Relaxed surfaces of FeGeSi30 (P1)

Miller indices refer to the conventional cell with roughly a = 8.6 Å, b = 9.4 Å, c = 9.4 Å, alpha = 70.5°, beta = 68.6°, gamma = 68.6°. A slab's termination, or an adsorbate's site, needn't be the most stable one. Unless it was free, the lattice is the bulk crystal's, which may come from another functional.

A (001) slab (2 Fe, 2 Ge and 60 Si atoms), relaxed in r2SCAN with the first 32 atoms held:
64
Lattice="8.5889 0 0 3.4336 8.7594 0 0 0 31.131" pbc="T T F"
Si 10.292 5.217 11.341
Si 9.455 3.025 11.368
Si 5.146 8.09 11.887
Si 2.605 1.528 11.968
Si 5.997 4.355 12.419
Si 6.849 6.557 12.423
Si 6.843 0.675 12.934
Si 7.726 2.855 12.949
Si 2.566 5.699 13.472
Si 3.406 7.899 13.451
Fe 3.435 2.023 14.006
Si 4.255 4.119 14.008
Si 5.077 0.564 14.513
Si 7.717 7.09 14.54
Si 8.597 3.375 15.07
Si 9.443 5.57 15.072
Si 1.799 1.897 15.538
Ge 4.302 8.435 15.593
Si 5.146 4.688 16.134
Si 6.023 6.878 16.144
Si 5.988 1.018 16.655
Si 6.874 3.191 16.682
Si 10.307 6.059 17.207
Si 11.134 8.259 17.215
Si 2.581 2.361 17.723
Si 3.444 4.543 17.751
Si 4.291 0.847 18.269
Si 6.869 7.406 18.277
Si 7.72 3.706 18.823
Si 8.587 5.89 18.808
Si 8.57 -0.001 19.34
Si 9.437 2.188 19.322
Ge 9.855 7.289 7.297
Si 1.565 2.913 7.381
Si 5.9 7.865 7.961
Si 2.041 5.153 8.089
Si 2.867 1.327 8.517
Si 7.819 6.523 8.554
Si 7.598 0.144 9.075
Si 8.587 2.419 9.11
Si 7.201 4.326 9.086
Si 4.336 7.678 9.723
Si 3.527 5.477 9.804
Si 4.341 1.718 10.289
Si 5.202 3.917 10.254
Si 6.012 0.146 10.8
Si 8.544 6.71 10.83
Si 4.358 5.048 19.829
Si 5.15 7.268 19.865
Si 5.161 1.41 20.338
Si 6.066 3.589 20.568
Si 10.254 8.562 20.905
Si 9.395 6.351 21.029
Si 1.746 2.741 21.496
Si 2.66 4.906 21.463
Si 6.068 7.829 22.018
Si 3.527 1.246 22.058
Si 7.395 5.859 22.312
Si 8.261 2.771 22.699
Fe 6.417 3.956 22.77
Si 4.514 5.096 22.99
Si 7.6 0.509 23.055
Si 5.527 1.981 23.194
Si 4.055 7.459 23.184

A (001) slab (2 Fe, 2 Ge and 60 Si atoms), relaxed in r2SCAN with the first 32 atoms held:
64
Lattice="8.5889 0 0 3.4336 8.7594 0 0 0 30.6456" pbc="T T F"
Si 5.146 8.09 11.346
Si 2.605 1.528 11.428
Si 5.997 4.355 11.879
Si 6.849 6.557 11.883
Si 6.843 0.675 12.393
Si 7.726 2.855 12.408
Si 2.566 5.699 12.932
Si 3.406 7.899 12.91
Fe 3.435 2.023 13.465
Si 4.255 4.119 13.468
Si 5.077 0.564 13.973
Si 7.717 7.09 14
Si 8.597 3.375 14.53
Si 9.443 5.57 14.531
Si 1.799 1.897 14.997
Ge 4.302 8.435 15.052
Si 5.146 4.688 15.593
Si 6.023 6.878 15.604
Si 5.988 1.018 16.115
Si 6.874 3.191 16.141
Si 10.307 6.059 16.667
Si 11.134 8.259 16.674
Si 2.581 2.361 17.183
Si 3.444 4.543 17.211
Si 4.291 0.847 17.728
Si 6.869 7.406 17.736
Si 7.72 3.706 18.283
Si 8.587 5.89 18.267
Si 8.57 -0.001 18.8
Si 9.437 2.188 18.781
Si 5.14 7.24 19.324
Si 4.303 5.048 19.35
Si 10.377 5.272 7.273
Si 3.613 1.402 7.455
Si 1.803 3.005 7.786
Si 8.064 6.152 8.134
Si 6.39 7.979 8.079
Si 7.585 0.154 8.343
Si 8.397 2.31 8.696
Si 7.01 4.16 8.698
Si 3.308 5.472 9.137
Si 4.286 7.635 9.157
Si 4.312 1.621 9.73
Si 4.981 3.885 9.735
Si 6.12 0.162 10.216
Si 8.614 6.762 10.369
Si 9.444 3.024 10.8
Si 10.301 5.218 10.838
Si 5.156 1.434 19.799
Si 6.067 3.613 19.992
Si 10.238 8.593 20.364
Si 9.392 6.376 20.472
Si 1.73 2.707 20.972
Si 2.588 4.883 20.952
Si 3.533 1.216 21.479
Si 6.044 7.834 21.493
Si 7.356 5.849 21.638
Si 8.205 2.733 22.08
Fe 6.445 3.992 22.221
Si 7.608 0.491 22.495
Si 4.323 5.17 22.566
Si 4.121 7.477 22.761
Ge 5.413 1.675 23.01
Si 5.299 3.732 24.117

A (010) slab (2 Fe, 2 Ge and 60 Si atoms), relaxed in r2SCAN with the first 32 atoms held:
64
Lattice="8.5889 0 0 -3.4365 8.76 0 0 0 30.6457" pbc="T T F"
Si 5.148 1.172 11.313
Si 2.558 7.742 11.295
Si 6.868 2.689 11.848
Si 6.004 4.88 11.864
Si -0.873 6.407 12.359
Si -1.736 8.591 12.382
Si 3.43 1.338 12.911
Si 2.584 3.535 12.889
Si 3.41 7.229 13.437
Si 4.278 5.046 13.466
Si 7.694 2.174 13.986
Si 5.127 8.751 13.981
Ge 0.862 3.711 14.531
Si -0.033 5.919 14.505
Si 4.285 0.837 15.053
Si 1.707 7.397 15.052
Si 5.982 2.368 15.592
Si 5.071 4.557 15.646
Si -1.751 6.068 16.118
Si -2.594 8.263 16.115
Si 2.575 1.018 16.652
Si 1.793 3.252 16.706
Fe 3.43 4.714 17.182
Si 2.599 6.81 17.172
Si 6.869 1.84 17.7
Si 4.278 8.397 17.707
Si -0.869 5.549 18.236
Si 0.002 3.365 18.252
Si 3.438 0.487 18.769
Si 0.86 7.049 18.766
Si 4.249 4.227 19.221
Si 5.141 2.028 19.283
Si 0.366 4.649 7.244
Si 2.548 5.344 7.247
Si 6.059 1.216 7.709
Si 2.378 7.589 8.061
Si -1.022 3.03 8.236
Fe 0.379 6.56 8.442
Si -1.441 5.379 8.682
Si -0.527 8.481 8.932
Si 4.247 1.711 9.109
Si 3.388 3.961 9.104
Si 4.219 7.612 9.69
Si 5.082 5.436 9.76
Si 0.906 0.283 10.154
Si 0.075 2.492 10.267
Si 0.806 6.281 10.649
Si 1.734 4.098 10.78
Si 5.985 5.741 19.839
Si 5.125 7.943 19.809
Si 1.693 0.665 20.318
Si 0.722 2.816 20.42
Si 2.474 4.338 20.828
Si 1.857 6.61 20.936
Si 5.918 1.654 21.512
Si 3.514 8.214 21.514
Si -1.497 4.97 21.899
Si -0.211 6.876 21.928
Si -0.74 2.815 22.292
Si 2.17 0.057 22.56
Si 3.846 3.732 22.602
Si 5.139 5.717 22.834
Si 5.063 7.974 23.359
Ge 4.2 1.507 23.474

A (121) slab (3 Fe, 3 Ge and 90 Si atoms), relaxed in r2SCAN with the first 37 atoms held:
96
Lattice="10.1629 0 0 1.4509 13.7742 0 0 0 27.8159" pbc="T T F"
Si 9.456 9.193 11.301
Si 2.191 12.642 11.321
Si 2.906 10.418 11.585
Si 4.43 0.14 11.651
Si 6.556 11.656 11.901
Si 7.905 1.3 11.971
Si 1.455 2.515 12.176
Si 10.166 12.86 12.195
Si 2.21 0.314 12.469
Si 5.119 3.656 12.477
Fe 5.815 1.531 12.759
Si 8.723 4.972 12.759
Si 9.434 2.752 13.047
Si 2.177 6.179 13.012
Si 2.92 3.958 13.316
Si 5.842 7.408 13.32
Si 6.543 5.178 13.608
Si 9.466 8.65 13.599
Si 10.184 6.43 13.907
Si 2.906 9.9 13.886
Ge 3.626 7.648 14.203
Si 6.546 11.091 14.179
Si 7.284 8.87 14.465
Si 10.175 12.314 14.483
Si 10.907 10.088 14.769
Si 3.643 13.553 14.757
Si 5.82 1.019 14.951
Si 4.371 11.335 15.044
Si 9.454 2.239 15.337
Si 7.991 12.559 15.306
Si 0.012 0.008 15.618
Si 2.92 3.452 15.613
Si 3.651 1.235 15.881
Si 6.549 4.684 15.902
Si 7.263 2.46 16.165
Si 10.238 5.957 16.231
Si 0.751 3.697 16.482
Si 3.53 9.59 7.609
Si 3.594 7.308 7.727
Si 7.487 7.963 7.708
Si 9.707 8.464 7.703
Si 1.299 6.825 7.939
Si 6.555 0.38 8.021
Fe 1.509 9.099 8.093
Si 7.43 10.247 8.156
Si 11.049 11.149 8.35
Si 5.232 10.875 8.481
Si 3.714 2.933 8.645
Si 8.843 12.001 8.716
Si 4.512 13.043 8.696
Si 2.214 13.077 8.966
Si 10.204 1.516 9.131
Si 4.601 0.844 9.319
Ge 7.901 1.72 9.504
Si 0.771 5.251 9.626
Si 7.211 3.983 9.733
Si 1.669 3.047 9.829
Si 4.332 6.565 9.89
Si 4.943 4.29 10.124
Si 7.977 7.786 10.108
Si 8.748 5.562 10.44
Si 1.445 9 10.359
Si 2.182 6.792 10.794
Si 5.098 10.19 10.78
Si 5.815 7.966 11.036
Si 8.724 11.395 11.033
Si 3.328 7.134 16.635
Si 4.368 4.997 16.678
Si 7.246 8.35 16.732
Si 8.01 6.138 16.905
Si 10.799 9.109 16.894
Si 4.309 10.667 17.324
Si 5.078 8.444 17.567
Si 8.072 12.02 17.626
Si 8.716 9.766 17.877
Si 11.415 13.187 17.93
Fe 1.401 7.213 18.008
Si 2.096 10.972 18.032
Si 5.796 12.33 17.974
Si 3.699 0.778 18.249
Si 1.409 0.995 18.505
Si 7.045 1.767 18.493
Si 0.681 3.183 18.787
Si 4.277 4.287 18.945
Si 8.548 3.426 18.985
Si 2.054 5.121 19.022
Si 7.944 5.636 19.224
Ge 9.344 13.364 19.212
Si 1.064 9.301 19.255
Si 5.661 6.055 19.529
Si 9.658 7.226 19.49
Si 2.906 7.702 19.612
Si 5.007 2.142 19.655
Si 5.131 8.242 19.967
Si 9.042 9.38 20.216
Si 1.306 6.462 20.739

A (2-11) slab (4 Fe, 4 Ge and 120 Si atoms), relaxed in r2SCAN with the first 32 atoms held:
128
Lattice="13.8469 0 0 4.2591 14.7639 0 0 0 26.6092" pbc="T T F"
Si 5.32 2.452 13.266
Si 11.156 10.767 13.343
Si 11.707 0.625 13.379
Si 1.584 1.528 13.395
Si 9.04 3.382 13.37
Si 12.77 4.297 13.359
Si 2.659 5.229 13.361
Si 6.378 6.154 13.378
Si 10.119 7.078 13.356
Si 13.832 7.96 13.352
Si 3.692 9.004 13.399
Si 7.445 9.842 13.371
Si 15.021 11.685 13.382
Si 4.72 12.545 13.397
Si 8.49 13.531 13.362
Si 12.245 14.441 13.357
Si 3.726 0.928 14.132
Si 7.442 1.831 14.127
Si 4.788 4.598 14.124
Si 15.967 7.391 14.145
Si 5.835 8.317 14.148
Ge 13.33 10.149 14.146
Fe 3.194 11.071 14.149
Si 10.63 12.915 14.138
Si 14.387 13.833 14.149
Si 11.168 2.784 14.166
Si 14.9 3.692 14.155
Si 8.528 5.54 14.152
Si 12.228 6.437 14.161
Si 9.579 9.227 14.155
Si 6.893 11.984 14.158
Si 18.088 14.74 14.163
Si 5.347 5.001 6.736
Si 6.05 8.63 6.738
Si 7.78 2.098 6.764
Si 3.798 3.476 7.329
Si 12.5 6.624 7.504
Si 9.768 9.652 7.499
Si 13.065 9.937 7.523
Si 8.822 5.568 7.626
Si 2.385 7.413 7.622
Si 10.657 13.177 7.559
Si 17 11.251 7.714
Si 14.481 13.837 7.697
Si 11.031 4.833 7.849
Si 4.648 7.011 7.757
Ge 8.149 7.866 7.83
Fe 11.545 8.533 7.758
Si 16.751 13.54 7.78
Si 6.318 0.641 7.855
Si 9.701 1.317 7.938
Si 14.018 1.677 7.864
Si 11.748 2.523 7.895
Si 1.588 3.595 7.884
Si 15.395 9.561 7.899
Si 5.381 10.636 7.934
Si 12.774 12.265 7.874
Si 6.695 12.637 7.851
Si 2.211 0.199 7.975
Si 7.11 4.035 7.972
Si 14.622 5.791 7.967
Si 8.884 11.765 8.003
Si 4.241 1.499 8.478
Si 2.905 3.204 9.935
Si 11.681 8.61 9.972
Si 13.12 2.136 10.061
Si 10.562 4.923 10.219
Si 4.269 6.813 10.153
Si 16.488 13.212 10.164
Si 6.39 14.037 10.219
Si 9.555 1.233 10.305
Si 6.646 3.764 10.329
Si 14.351 5.881 10.315
Si 7.974 7.62 10.26
Si 15.409 9.534 10.297
Si 5.301 10.456 10.297
Si 9.047 11.378 10.331
Si 12.736 12.304 10.27
Si 5.83 0.489 10.36
Fe 4.871 2.446 10.828
Si 11.669 0.576 11.037
Ge 1.529 1.52 11.022
Si 8.927 3.396 11.014
Si 12.722 4.299 10.992
Si 2.68 5.294 11.014
Si 6.359 6.05 11.006
Si 10.135 7.102 10.991
Si 13.74 8.025 11.008
Si 3.706 8.909 11.043
Si 7.434 9.799 11.026
Si 11.184 10.688 10.997
Si 14.892 11.711 11.031
Si 8.548 13.564 11.029
Si 12.208 14.47 11.029
Si 4.743 12.591 11.055
Fe 10.655 4.849 14.983
Si 3.373 10.94 16.382
Si 3.601 0.755 16.549
Si 7.406 1.908 16.511
Si 14.863 3.773 16.542
Si 4.925 4.52 16.508
Si 15.826 7.247 16.518
Si 5.816 8.348 16.514
Si 9.579 9.174 16.54
Si 6.781 12.023 16.545
Si 10.786 12.833 16.527
Si 14.274 13.679 16.529
Si 4.362 14.675 16.542
Si 11.115 2.908 16.581
Si 8.599 5.34 16.569
Si 12.237 6.26 16.583
Si 13.288 10.252 16.567
Si 9.594 1.181 16.744
Si 13.261 2.104 16.745
Si 16.511 13.113 16.673
Si 5.83 0.252 16.839
Si 3.184 3.018 16.782
Si 4.211 6.698 16.789
Si 7.974 7.531 16.757
Si 11.779 8.506 16.791
Si 15.468 9.517 16.803
Si 8.993 11.393 16.77
Si 5.345 10.425 17.515
Si 10.63 4.934 17.611
Si 14.313 5.799 17.607
Ge 6.963 3.96 17.732
Si 12.765 12.268 17.701
Si 6.363 14.079 17.658

A (10-1) slab (3 Fe, 3 Ge and 90 Si atoms), relaxed in r2SCAN with the first 42 atoms held:
96
Lattice="9.4083 0 0 -3.1357 13.4908 0 0 0 29.2506" pbc="T T F"
Si -0.009 12.038 11.501
Si 2.341 12.017 11.475
Si 2.374 8.116 11.78
Si 0.006 8.192 11.808
Si -0.001 4.378 12.122
Si 2.37 4.451 12.077
Si 2.345 0.565 12.444
Si -0.002 0.542 12.462
Si -0.78 10.204 12.761
Si 6.276 10.213 12.771
Si -0.807 6.379 13.061
Si 6.24 6.385 13.071
Si 8.621 2.549 13.394
Si 6.261 2.559 13.392
Ge 3.145 12.211 13.725
Si 5.554 12.219 13.803
Si 3.122 8.362 14.018
Si 5.474 8.391 14.023
Si 3.127 4.566 14.322
Si 5.476 4.563 14.34
Si 3.101 0.731 14.666
Si 5.46 0.751 14.669
Si -0.035 10.392 14.979
Si 2.32 10.363 14.982
Si 2.339 6.549 15.296
Si -0.015 6.554 15.275
Si -0.008 2.706 15.603
Si 2.338 2.748 15.603
Si -0.889 12.396 15.921
Fe 6.268 12.396 15.924
Si -0.799 8.56 16.234
Si 6.263 8.592 16.227
Si -0.797 4.724 16.527
Si 6.262 4.746 16.553
Si 8.645 0.823 16.832
Si 6.276 0.9 16.86
Si 5.504 10.65 17.129
Si 3.133 10.576 17.174
Si 3.133 6.74 17.514
Si 5.48 6.764 17.496
Si 3.138 2.921 17.823
Si 5.49 2.912 17.813
Si 4.016 11.647 7.421
Si 2.028 5.827 7.499
Si 5.52 4.375 7.632
Si 3.263 0.111 7.779
Si 2.531 10.01 8.399
Si 2.337 12.999 8.383
Si 3.379 4.312 8.639
Si 2.908 7.694 8.559
Si 4.942 6.402 8.706
Si 0.232 10.008 8.848
Si 2.552 2.112 8.946
Si 5.986 11.79 9.134
Si -0.939 11.98 9.158
Ge 0.612 6.055 9.344
Si 0.306 2.191 9.471
Si -0.751 8.023 9.577
Si 6.278 7.984 9.735
Si -0.777 4.186 9.943
Si 6.258 4.243 9.895
Fe 2.999 6.166 10.181
Si 8.611 0.299 10.257
Si 6.288 0.448 10.308
Si 5.45 10.012 10.586
Si 3.107 10.007 10.689
Si 5.104 6.011 11.07
Si 5.472 2.431 11.183
Si 3.103 2.39 11.25
Si 2.321 12.576 18.119
Si -0.022 12.61 18.186
Si -0.053 8.79 18.422
Si 2.331 8.754 18.415
Ge 0.102 4.931 18.704
Si 2.499 4.934 18.94
Si -0.076 0.943 19.105
Si 2.279 1.127 19.143
Si 6.235 11.012 19.421
Si -0.817 10.766 19.451
Si -0.81 6.92 19.679
Si 6.25 6.836 19.757
Si -0.699 3.045 19.963
Si 6.338 3.075 20.091
Si 5.438 8.96 20.097
Si 3.047 12.836 20.356
Si 5.057 4.958 20.663
Si 3.221 8.832 20.654
Si 5.437 12.839 20.693
Si 3.301 2.396 20.891
Fe 2.953 4.725 21.119
Si 2.094 10.811 21.097
Si 5.339 1.364 21.345
Si 1.172 3.588 21.322
Si 0.378 7.972 21.376
Si 2.369 6.776 21.495
Si -0.043 10.269 21.673

A (131) slab (4 Fe, 4 Ge and 120 Si atoms), relaxed in r2SCAN with the first 64 atoms held:
128
Lattice="10.1629 0 0 -2.9035 20.1187 0 0 0 24.446" pbc="T T F"
Si 1.459 13.411 10.206
Si 5.806 0.824 10.299
Si 9.47 2.004 10.332
Si 2.911 3.349 10.307
Si 6.529 4.582 10.279
Si 0.031 5.849 10.298
Si 3.654 7.122 10.287
Si 7.257 8.405 10.283
Si 0.734 9.631 10.297
Si 4.364 10.892 10.314
Si 7.994 12.16 10.299
Si 5.093 14.687 10.304
Si -1.441 15.931 10.297
Si 2.188 17.197 10.297
Si 5.877 18.511 10.328
Si -0.81 19.713 10.376
Fe 0.004 -0.001 11.091
Si 3.622 1.254 11.093
Si 7.271 2.489 11.081
Si 0.732 3.743 11.087
Si 4.373 5.03 11.093
Ge 7.978 6.284 11.104
Si 1.472 7.533 11.081
Si 5.095 8.789 11.1
Si -1.441 10.065 11.083
Si 2.18 11.317 11.06
Si 5.814 12.579 11.085
Si -0.71 13.834 11.062
Si 2.902 15.091 11.06
Si 6.553 16.368 11.086
Si 0 17.608 11.098
Si 3.658 18.866 11.085
Si 0.008 -0.001 13.342
Si 3.642 1.275 13.44
Si 7.271 2.519 13.433
Si 0.737 3.785 13.433
Si 1.452 7.53 13.435
Si -1.444 10.055 13.444
Si 2.174 11.288 13.415
Si 5.839 12.555 13.434
Si -0.701 13.828 13.423
Si 2.903 15.111 13.419
Si 6.543 16.337 13.433
Si 3.64 18.866 13.435
Si 4.426 5.099 13.464
Si 7.902 6.301 13.512
Si 5.115 8.71 13.468
Si 0.009 17.598 13.45
Si 8.002 0.422 14.198
Si 1.452 1.679 14.196
Si 5.102 2.956 14.223
Si 8.712 4.195 14.234
Si 2.207 5.454 14.222
Fe 5.812 6.706 14.227
Si -0.732 7.96 14.229
Si 2.917 9.195 14.217
Si 6.54 10.449 14.223
Si 0.018 11.737 14.229
Ge 3.623 12.99 14.24
Si 7.28 14.239 14.217
Si 0.741 15.495 14.236
Si 4.367 16.772 14.219
Si -2.175 18.024 14.196
Si 1.46 19.285 14.221
Si 6.692 10.476 6.722
Si -2.339 18.044 6.684
Si 5.027 2.956 6.773
Si 2.206 5.394 6.773
Si 4.288 16.75 7.317
Si 8.702 4.253 7.488
Si 7.901 0.375 7.61
Si 5.838 6.723 7.635
Si -0.654 7.976 7.619
Si 0.202 12.091 7.641
Si 3.496 12.728 7.635
Si 0.49 15.361 7.64
Si 1.394 19.293 7.599
Si 1.508 1.751 7.655
Si 3.017 9.215 7.679
Si 7.202 14.244 7.708
Si 5.705 1.001 7.905
Si 9.404 2.117 7.902
Si 3.01 3.479 7.903
Si 6.437 4.507 7.889
Si 0.191 5.838 7.917
Si 3.554 6.986 7.876
Si 7.286 8.524 7.9
Si 0.783 9.777 7.905
Si 4.691 10.787 7.924
Si 8.003 12.079 7.917
Si 4.928 14.595 7.909
Si -1.659 16.151 7.906
Si 2.08 17.105 7.924
Si 5.849 18.367 7.931
Ge -0.909 19.578 7.887
Fe 1.599 13.591 7.99
Si 5.849 6.443 16.46
Si 8.063 0.229 16.612
Si 1.486 1.491 16.601
Si 5.167 2.961 16.599
Si 8.682 4.278 16.621
Si 2.01 5.439 16.596
Si -0.717 7.792 16.608
Si 2.994 9.26 16.603
Si 6.338 10.461 16.608
Si 0.18 11.871 16.617
Si 7.215 14.189 16.616
Si 0.787 15.178 16.629
Si 4.443 16.83 16.604
Si -2.226 18.093 16.59
Si 1.297 19.228 16.604
Si 7.177 8.296 16.707
Si 3.371 12.857 16.665
Si 9.426 2.095 16.83
Si 3.66 7.049 16.793
Si 0.712 9.594 16.803
Si 2.152 17.074 16.814
Si 5.824 0.744 16.863
Si 2.884 3.305 16.851
Si 8.018 12.031 16.852
Si 4.933 14.576 16.867
Si -1.429 15.927 16.854
Si 6.564 4.551 17.623
Fe 1.452 13.336 17.644
Si -0.037 5.812 17.715
Si 4.276 10.898 17.708
Si 5.865 18.373 17.711
Ge -0.767 19.612 17.837

A (113) slab (4 Fe, 4 Ge and 120 Si atoms), relaxed in r2SCAN with the first 64 atoms held:
128
Lattice="10.1638 0 0 2.9063 20.1134 0 0 0 24.4522" pbc="T T F"
Fe 0.001 0.001 10.227
Si 6.553 1.261 10.228
Si 2.905 2.506 10.231
Ge 9.444 3.756 10.223
Si 5.786 5.047 10.216
Si 2.197 6.297 10.207
Si 8.707 7.548 10.231
Si 5.082 8.792 10.219
Si 11.611 10.066 10.234
Si 7.991 11.333 10.244
Si 4.366 12.592 10.226
Si 7.268 15.093 10.237
Si 3.618 16.371 10.227
Si 10.18 17.619 10.211
Si 6.516 18.878 10.217
Si 10.881 13.837 10.251
Si 4.367 0.838 11.013
Si 0.722 1.985 10.99
Si 7.229 3.361 11.016
Si 3.619 4.618 11.022
Si 10.184 5.895 11.012
Si 6.525 7.128 11.028
Si 2.91 8.384 11.012
Si 9.434 9.646 11.016
Si 5.812 10.902 10.996
Si 2.182 12.165 11.005
Si 5.083 14.695 11.015
Si 11.612 15.935 11.016
Si 7.986 17.202 10.977
Si 4.298 18.512 10.98
Si 10.981 19.718 10.973
Si 8.71 13.422 11.109
Si 5.824 10.914 13.348
Si 10.91 19.706 13.343
Si 4.351 0.843 13.368
Si 0.726 2.088 13.355
Si 7.255 3.361 13.37
Si 3.635 4.628 13.381
Si 10.173 5.888 13.363
Si 6.525 7.132 13.388
Si 2.912 8.388 13.374
Si 9.425 9.666 13.364
Si 2.16 12.173 13.353
Fe 8.714 13.41 13.364
Si 5.102 14.67 13.364
Si 11.618 15.915 13.367
Ge 7.993 17.165 13.359
Si 4.336 18.456 13.352
Si 8.717 1.68 14.148
Si 1.455 4.197 14.133
Si 7.989 5.46 14.141
Si 3.629 10.498 14.114
Si 10.106 11.807 14.116
Si 6.625 13.014 14.109
Si 2.917 14.247 14.149
Si 9.436 15.394 14.127
Si 8.733 19.304 14.149
Si 2.169 0.423 14.165
Si 5.077 2.942 14.153
Si 4.353 6.717 14.246
Si 10.891 7.991 14.152
Si 7.256 9.23 14.152
Si 5.779 16.77 14.153
Si 12.333 18.027 14.158
Ge 3.585 10.41 6.657
Si 10.151 11.731 6.732
Si 1.477 4.32 6.81
Si 5.784 16.865 6.753
Si 8.635 19.38 6.81
Fe 4.301 6.774 6.85
Si 8.676 1.751 6.987
Si 7.92 5.424 7.614
Si 7.131 9.27 7.625
Si 6.509 13.043 7.606
Si 2.873 14.284 7.596
Si 9.425 15.558 7.598
Si 2.153 0.44 7.712
Si 5.071 2.988 7.662
Si 11.005 8.016 7.654
Si 12.321 18.107 7.734
Si 2.793 2.662 7.828
Si 9.546 3.781 7.782
Si 5.585 5.273 7.806
Si 2.392 6.273 7.845
Si 8.721 7.586 7.837
Si 4.891 8.652 7.848
Si 11.625 10.227 7.829
Si 4.29 12.448 7.821
Si 7.14 15.255 7.818
Si 10.038 17.769 7.803
Si 6.586 18.816 7.847
Si 6.559 1.216 7.858
Si 8.104 11.375 7.855
Si 10.806 13.713 7.852
Si 3.745 16.417 7.858
Si 10.045 0.191 7.997
Si 8.691 1.811 16.532
Si 5.024 3.047 16.547
Si 1.12 4.074 16.524
Si 7.975 5.372 16.53
Fe 4.211 6.855 16.463
Si 11.012 7.873 16.548
Si 7.456 9.469 16.534
Si 10.115 11.867 16.529
Si 6.721 12.879 16.532
Si 2.863 14.344 16.525
Si 5.758 16.852 16.546
Si 8.533 19.223 16.533
Si 2.262 0.262 16.573
Ge 3.754 10.41 16.563
Si 9.595 15.371 16.57
Si 12.431 17.914 16.562
Si 8.732 7.551 16.747
Si 7.289 15.125 16.706
Si 10.133 0.011 16.805
Si 6.472 1.245 16.827
Si 2.79 2.496 16.8
Si 5.617 5.361 16.802
Si 2.3 6.024 16.835
Si 5.345 8.593 16.818
Si 4.445 12.665 16.779
Si 10.156 17.585 16.832
Si 11.597 10.103 16.852
Si 3.688 16.302 17.53
Si 10.999 13.774 17.58
Si 9.279 3.76 17.718
Si 8.123 11.384 17.706
Si 6.525 18.78 17.682

A (112) slab (3 Fe, 3 Ge and 90 Si atoms), relaxed in r2SCAN with the first 42 atoms held:
96
Lattice="10.1638 0 0 -1.4501 13.7707 0 0 0 28.4289" pbc="T T F"
Si 3.61 3.08 11.37
Si 0.723 6.393 11.39
Si 7.275 1.854 11.651
Si 4.368 5.281 11.673
Si 8.076 4.071 11.915
Si 0.712 0.642 11.951
Si 1.393 2.898 12.196
Si 2.913 13.171 12.252
Si 5.08 1.622 12.492
Si 6.526 11.951 12.552
Si 8.706 0.397 12.818
Si 0.01 10.733 12.811
Si 3.635 9.511 13.116
Si 0.728 12.961 13.1
Si 7.256 8.275 13.394
Si 4.354 11.742 13.482
Si 0.726 7.031 13.669
Si 7.99 10.495 13.666
Si 1.456 9.262 13.946
Si 4.351 5.823 13.965
Si 8.005 4.599 14.226
Si 5.078 8.045 14.251
Si 1.43 3.384 14.519
Si 8.718 6.815 14.534
Ge 5.088 2.128 14.82
Si 2.17 5.595 14.837
Si 8.713 0.913 15.113
Si 5.828 4.391 15.102
Si 9.428 3.15 15.402
Si 0.747 13.471 15.393
Si 2.873 1.925 15.683
Fe 4.359 12.244 15.68
Si 6.531 0.579 15.971
Si 7.968 11.037 15.951
Si 1.468 9.81 16.233
Si 8.725 13.238 16.254
Si 5.069 8.599 16.533
Si 2.269 12.028 16.496
Si 8.72 7.357 16.833
Si 5.75 10.855 16.778
Si 2.169 6.137 17.133
Si -0.726 9.579 17.073
Si 1.834 8.657 7.612
Si 0.105 3.612 7.733
Si 2.855 6.6 8.384
Si 0.052 7.413 8.396
Si 6.763 5.307 8.542
Si 5.171 7.05 8.567
Si 9.159 5.345 8.737
Si 5.136 12.913 8.708
Si 5.92 3.143 8.79
Si 3.629 2.781 9.019
Si 1.882 4.421 8.969
Si 3.019 0.534 9.258
Si 7.334 1.362 9.347
Si 9.542 2.252 9.435
Si 2.169 10.323 9.512
Si 0.731 0.325 9.591
Si 8.681 11.934 9.846
Si 3.06 12.594 9.833
Si 5.759 9.094 9.9
Si 6.413 11.484 10.11
Fe 0.068 4.244 10.468
Ge -0.721 8.158 10.457
Si 0.062 10.365 10.528
Si 2.929 6.87 10.726
Si 6.541 5.52 10.915
Si 3.631 9.071 10.865
Si 7.214 7.763 11.15
Si 5.824 4.91 17.419
Si 2.909 8.355 17.433
Si 9.477 3.74 17.624
Si 6.53 7.155 17.636
Si 2.939 2.456 17.959
Si 0.023 5.941 18.111
Si 3.624 4.678 18.294
Si 6.749 1.325 18.436
Si 10.116 0.016 18.615
Si 4.479 0.848 18.602
Si 7.386 3.695 18.713
Si 0.761 2.252 18.805
Si 2.351 12.397 18.911
Si 5.69 11.33 19.166
Si 0.071 12.188 19.251
Ge -0.662 9.914 19.502
Si 6.572 13.496 19.621
Si 7.151 9.558 19.746
Si 2.935 8.939 19.754
Si 6.475 7.316 20.006
Si 2.555 5.635 20.187
Si 8.254 5.607 20.192
Fe 0.215 5.992 20.347
Si 0.784 8.092 20.297
Si 0.818 3.968 20.427
Si 3.659 11.109 20.362
Si 4.182 7.21 20.726
